Relaxed crystal structures

Ag2OF (P-6m2), relaxed in r2SCAN:
{"group": "P-6m2", "cell": {"a": 3.936, "c": 4.254}, "sites": [["Ag", "1a", 0, 0, 0], ["Ag", "1d", "1/3", "2/3", 0.5], ["O", "1b", 0, 0, 0.5], ["F", "1e", "2/3", "1/3", 0]]}

Ag2OF (P21/c), relaxed in r2SCAN:
{"group": "P2_1/c", "cell": {"a": 11.799, "b": 3.444, "c": 5.564, "beta": 97.06}, "sites": [["Ag", "2a", 0, 0, 0], ["Ag", "2d", 0.5, 0, 0.5], ["Ag", "4e", 0.2327, 0.0715, 0.7048], ["O", "4e", 0.1001, 0.6834, 0.8015], ["F", "4e", 0.3686, 0.483, 0.6258]]}

Ag2OF (C2/m), relaxed in r2SCAN:
{"group": "C2/m", "cell": {"a": 13.201, "b": 3.097, "c": 5.717, "beta": 106.89}, "sites": [["Ag", "2a", 0, 0, 0], ["Ag", "2d", 0, 0.5, 0.5], ["Ag", "4i", 0.7324, 0, 0.2012], ["O", "4i", 0.4152, 0, 0.0898], ["F", "4i", 0.1434, 0, 0.4557]]}

Ag2OF (P2/m), relaxed in r2SCAN:
{"group": "P2/m", "cell": {"a": 6.747, "b": 3.176, "c": 6.069, "beta": 119.11}, "sites": [["Ag", "1a", 0, 0, 0], ["Ag", "1e", 0.5, 0.5, 0], ["Ag", "1h", 0.5, 0.5, 0.5], ["Ag", "1f", 0, 0.5, 0.5], ["O", "2n", 0.2241, 0.5, 0.1002], ["F", "2m", 0.2855, 0, 0.6333]]}

Ag2OF (P-3m1), relaxed in r2SCAN:
{"group": "P-3m1", "cell": {"a": 6.636, "c": 8.571}, "sites": [["Ag", "1a", 0, 0, 0], ["Ag", "3e", 0.5, 0, 0], ["Ag", "2d", "2/3", "1/3", 0.3289], ["Ag", "6i", 0.1498, 0.8502, 0.31], ["O", "6i", 0.8149, 0.1851, 0.1195], ["F", "2d", "1/3", "2/3", 0.2108], ["F", "1b", 0, 0, 0.5], ["F", "3f", 0.5, 0, 0.5]]}

Ag2OF (Cmme), relaxed in r2SCAN:
{"group": "Cmme", "cell": {"a": 6.343, "b": 8.642, "c": 4.144}, "sites": [["Ag", "4c", 0, 0, 0], ["Ag", "4f", 0.25, 0.25, 0.5], ["O", "4g", 0, 0.25, 0.1713], ["F", "4b", 0.25, 0, 0.5]]}

Ag2OF (Pbam), relaxed in r2SCAN:
{"group": "Pbam", "cell": {"a": 11.242, "b": 6.3, "c": 3.154}, "sites": [["Ag", "2a", 0, 0, 0], ["Ag", "2d", 0, 0.5, 0.5], ["Ag", "4h", 0.2572, 0.1604, 0.5], ["O", "4h", 0.1099, 0.9138, 0.5], ["F", "4g", 0.1372, 0.373, 0]]}

NaAg3O2F2 (Pbam), no spin, relaxed in r2SCAN:
{"group": "Pbam", "cell": {"a": 11.407, "b": 6.01, "c": 3.117}, "sites": [["Ag", "2a", 0, 0, 0], ["Na", "2d", 0, 0.5, 0.5], ["Ag", "4h", 0.2457, 0.1567, 0.5], ["O", "4h", 0.1027, 0.8883, 0.5], ["F", "4g", 0.1286, 0.4038, 0]]}

Ag2OF (P21/c), relaxed in r2SCAN:
{"group": "P2_1/c", "cell": {"a": 12.102, "b": 3.466, "c": 5.561, "beta": 105.19}, "sites": [["Ag", "2a", 0, 0, 0], ["Ag", "2b", 0.5, 0, 0], ["Ag", "4e", 0.2314, 0.0783, 0.7741], ["O", "4e", 0.1003, 0.6868, 0.8318], ["F", "4e", 0.3687, 0.4936, 0.7645]]}

Ag2OF (Pmma), relaxed in r2SCAN:
{"group": "Pmma", "cell": {"a": 11.822, "b": 3.337, "c": 5.961}, "sites": [["Ag", "2a", 0, 0, 0], ["Ag", "2d", 0, 0.5, 0.5], ["Ag", "2f", 0.25, 0.5, 0.797], ["Ag", "2f", 0.25, 0.5, 0.2609], ["O", "4j", 0.0745, 0.5, 0.8261], ["F", "4i", 0.1265, 0, 0.3711]]}

Ag2OF (P2/m), relaxed in r2SCAN:
{"group": "P2/m", "cell": {"a": 6.069, "b": 3.177, "c": 6.527, "beta": 115.44}, "sites": [["Ag", "1a", 0, 0, 0], ["Ag", "1e", 0.5, 0.5, 0], ["Ag", "1h", 0.5, 0.5, 0.5], ["Ag", "1f", 0, 0.5, 0.5], ["O", "2n", 0.1232, 0.5, 0.2242], ["F", "2m", 0.3483, 0, 0.7145]]}

Ag2OF (Pbam), relaxed in r2SCAN:
{"group": "Pbam", "cell": {"a": 10.765, "b": 6.79, "c": 3.069}, "sites": [["Ag", "2a", 0, 0, 0], ["Ag", "2c", 0, 0.5, 0], ["Ag", "4h", 0.2831, 0.1316, 0.5], ["O", "4h", 0.1134, 0.9125, 0.5], ["F", "4g", 0.1532, 0.3143, 0]]}

Ag2OF (Pnna), relaxed in r2SCAN:
{"group": "Pnna", "cell": {"a": 6.136, "b": 8.17, "c": 9.217}, "sites": [["Ag", "4c", 0.25, 0, 0.0066], ["Ag", "4d", 0.53, 0.25, 0.25], ["Ag", "8e", 0.0635, 0.6056, 0.8538], ["O", "8e", 0.0109, 0.0032, 0.8533], ["F", "8e", 0.2194, 0.6801, 0.0538]]}
